Relaxed structures: Fm-3m Ag(111) on R-3m UO2F2(0001)

7 cells of Ag(111) on 3 of UO2F2(0001), with [2-31] along [10-10]; the film is strained by −4.8% and −4.8% in the plane and +3.9% along its normal. The learned potential PET-MAD placed the film on the substrate, for up to three pairs of terminations. DFT then relaxed up to 6 Å on each side of the interface, with the rest of the substrate held and the rest of the film rigid, and the same atoms of each slab alone.

The interface (Ag35F24O24U12), relaxed in r2SCAN+rVV10:
95
Lattice="0 7.2751 0 -6.3004 -3.6375 0 0 0 44.8" pbc="T T F"
O -4.191 -0.013 7.152
O -6.291 3.624 7.152
O -2.091 3.624 7.152
F -6.299 -1.226 8.894
U -4.196 -0.008 8.906
F -2.1 1.199 8.936
F -4.199 2.412 8.894
U -6.296 3.629 8.906
U -2.096 3.629 8.906
F -4.2 4.837 8.936
F 0.001 4.837 8.936
F -2.099 6.05 8.894
O -4.194 -0.004 10.662
O -6.294 3.633 10.662
O -2.094 3.633 10.662
O -2.1 -1.212 12.144
O -4.2 2.425 12.144
O 0 2.425 12.144
F -4.2 -2.425 13.878
U -2.1 -1.212 13.909
F -4.2 0 13.939
F 0 0 13.939
F -2.1 1.212 13.878
U -4.2 2.425 13.909
U 0 2.425 13.909
F -2.1 3.638 13.939
F 0 4.85 13.878
O -2.1 -1.212 15.673
O -4.2 2.425 15.673
O 0 2.425 15.673
O -4.2 -2.425 17.084
O -2.1 1.212 17.084
O 0 4.85 17.084
U -4.2 -2.425 18.849
F -4.2 0 18.819
F 0 0 18.819
U -2.1 1.212 18.849
F -2.1 3.638 18.819
U 0 4.85 18.849
F -2.1 -1.212 18.88
F -4.2 2.425 18.88
F 0 2.425 18.88
O -4.196 -2.421 20.601
O -2.1 1.214 20.601
O -0.004 4.849 20.601
O -6.294 -3.632 22.063
O -4.206 0.016 22.08
O -2.104 3.636 22.092
F -2.102 -1.203 23.846
U -4.202 0.009 23.831
U -0.002 0.01 23.814
U -2.102 3.648 23.843
F -4.202 -2.416 23.895
F -2.102 1.223 23.904
F -4.202 2.434 23.879
F -0.002 2.435 23.859
F -0.002 4.859 23.906
O -4.197 -0.003 25.642
O -0.012 0.017 25.623
O -2.101 3.659 25.658
Ag -4.331 0.936 27.92
Ag -6.135 3.006 27.932
Ag -3.437 3.533 27.923
Ag -0.733 4.047 27.925
Ag -5.234 -1.665 27.972
Ag -2.534 -1.147 27.992
Ag -1.632 1.45 27.971
Ag -4.034 -0.629 30.402
Ag -1.328 -0.111 30.396
Ag -5.834 1.448 30.35
Ag -3.138 1.965 30.368
Ag -0.434 2.49 30.385
Ag -4.93 4.045 30.375
Ag -2.234 4.562 30.39
Ag -5.501 -0.14 32.815
Ag -2.801 0.38 32.815
Ag -0.101 0.9 32.815
Ag -4.601 2.458 32.815
Ag -1.901 2.978 32.815
Ag -3.701 5.057 32.815
Ag -1.001 5.576 32.815
Ag -5.199 -1.702 35.251
Ag -2.498 -1.182 35.251
Ag -4.298 0.897 35.251
Ag -1.598 1.416 35.251
Ag -6.099 2.975 35.251
Ag -3.398 3.495 35.251
Ag -0.698 4.014 35.251
Ag -4 -0.661 37.719
Ag -1.3 -0.142 37.719
Ag -5.8 1.417 37.719
Ag -3.1 1.937 37.719
Ag -0.4 2.456 37.719
Ag -4.9 4.015 37.719
Ag -2.2 4.535 37.719

The strained slab of Fm-3m Ag(111) alone (Ag35), relaxed in r2SCAN+rVV10:
35
Lattice="0 7.2751 0 -6.3004 -3.6375 0 0 0 23.04" pbc="T T F"
Ag -5.234 -1.669 6.615
Ag -2.534 -1.15 6.615
Ag -4.334 0.929 6.615
Ag -1.634 1.449 6.615
Ag -6.134 3.008 6.615
Ag -3.434 3.527 6.615
Ag -0.734 4.047 6.615
Ag -4.034 -0.628 9.084
Ag -1.334 -0.108 9.084
Ag -5.834 1.45 9.084
Ag -3.134 1.97 9.084
Ag -0.434 2.49 9.084
Ag -4.934 4.049 9.084
Ag -2.234 4.568 9.084
Ag -5.536 -0.106 11.52
Ag -2.836 0.414 11.52
Ag -0.136 0.933 11.52
Ag -4.636 2.492 11.52
Ag -1.936 3.012 11.52
Ag -3.736 5.09 11.52
Ag -1.036 5.61 11.52
Ag -5.234 -1.668 13.957
Ag -2.533 -1.148 13.957
Ag -4.333 0.93 13.957
Ag -1.633 1.45 13.957
Ag -6.134 3.009 13.957
Ag -3.433 3.529 13.957
Ag -0.733 4.048 13.957
Ag -4.035 -0.628 16.425
Ag -1.335 -0.108 16.425
Ag -5.835 1.451 16.425
Ag -3.135 1.971 16.425
Ag -0.435 2.49 16.425
Ag -4.935 4.049 16.425
Ag -2.235 4.569 16.425
